Relaxed surfaces of ScAg2In (Fm-3m)

Miller indices refer to the conventional cell with roughly a = 6.7 Å. A slab's termination, or an adsorbate's site, needn't be the most stable one. Unless it was free, the lattice is the bulk crystal's, which may come from another functional.

A (110) slab (8 Ag, 4 In and 4 Sc atoms), relaxed in RPBE:
16
Lattice="4.8678 0 0 0 6.8842 0 0 0 22.2018" pbc="T T F"
Ag 2.434 1.653 7.178
Ag 2.434 5.231 7.178
In 0 3.442 7.49
Sc 0 0 7.658
Sc 2.434 3.442 9.589
In 2.434 0 9.759
Ag 0 1.719 10.072
Ag 0 5.165 10.072
Ag 2.434 1.723 12.129
Ag 2.434 5.161 12.129
In 0 3.442 12.442
Sc 0 0 12.613
Sc 2.434 3.442 14.544
In 2.434 0 14.711
Ag 0 1.789 15.023
Ag 0 5.095 15.023

A (110) slab with H2O added as an adsorbate (16 Ag, 2 H, 8 In, 1 O and 8 Sc atoms), relaxed in RPBE with the first 16 atoms held:
35
Lattice="4.8678 6.8842 0 -4.8678 6.8842 0 0 0 22.2018" pbc="T T F"
Ag -2.434 5.231 5.928
Ag 2.434 5.231 5.928
Ag -2.434 8.537 5.928
Ag 2.434 8.537 5.928
In 0 3.442 6.24
In 0 10.326 6.24
Sc 0 0 6.408
Sc 0 6.884 6.408
Sc -2.434 3.442 8.339
Sc 2.434 3.442 8.339
In -2.434 6.884 8.509
In 2.434 6.884 8.509
Ag 0 1.719 8.822
Ag 0 5.165 8.822
Ag 0 8.603 8.822
Ag 0 12.049 8.822
Ag -2.437 5.127 10.881
Ag 2.431 5.099 10.938
Ag 2.431 8.64 10.878
Ag -2.437 8.668 10.929
In 0.005 3.443 11.212
In -0.011 10.327 11.211
Sc -0.003 6.887 11.264
Sc 4.865 6.887 11.263
Sc 2.429 10.324 13.327
In -2.438 6.865 13.427
In 2.43 6.886 13.43
Sc -2.44 10.299 13.572
Ag -0.025 1.715 13.694
Ag -0.022 5.15 13.694
Ag 0.015 8.601 13.695
Ag 0.012 12.032 13.693
O 2.429 3.582 15.829
H 1.657 4.14 16.06
H -1.643 10.992 16.059

A (110) slab with NH3 added as an adsorbate (16 Ag, 3 H, 8 In, 1 N and 8 Sc atoms), relaxed in RPBE with the first 16 atoms held:
36
Lattice="4.8678 6.8842 0 -4.8678 6.8842 0 0 0 22.2018" pbc="T T F"
Ag -2.434 5.231 5.928
Ag 2.434 5.231 5.928
Ag -2.434 8.537 5.928
Ag 2.434 8.537 5.928
In 0 3.442 6.24
In 0 10.326 6.24
Sc 0 0 6.408
Sc 0 6.884 6.408
Sc -2.434 3.442 8.339
Sc 2.434 3.442 8.339
In -2.434 6.884 8.509
In 2.434 6.884 8.509
Ag 0 1.719 8.822
Ag 0 5.165 8.822
Ag 0 8.603 8.822
Ag 0 12.049 8.822
Ag -2.43 5.129 10.879
Ag 2.438 5.097 10.935
Ag 2.438 8.639 10.879
Ag -2.43 8.671 10.935
In 0.014 3.442 11.211
In -0.005 10.326 11.215
Sc -4.863 6.884 11.256
Sc 0.004 6.884 11.256
Sc -2.43 3.442 13.319
In -2.424 6.88 13.433
In 2.444 6.888 13.433
Sc -2.419 10.326 13.597
Ag -0.012 1.723 13.683
Ag -0.012 5.161 13.683
Ag 0.03 8.595 13.69
Ag 0.03 12.058 13.69
N -2.428 10.326 15.927
H 1.955 4.27 16.288
H -2.913 9.499 16.288
H -1.475 10.326 16.3
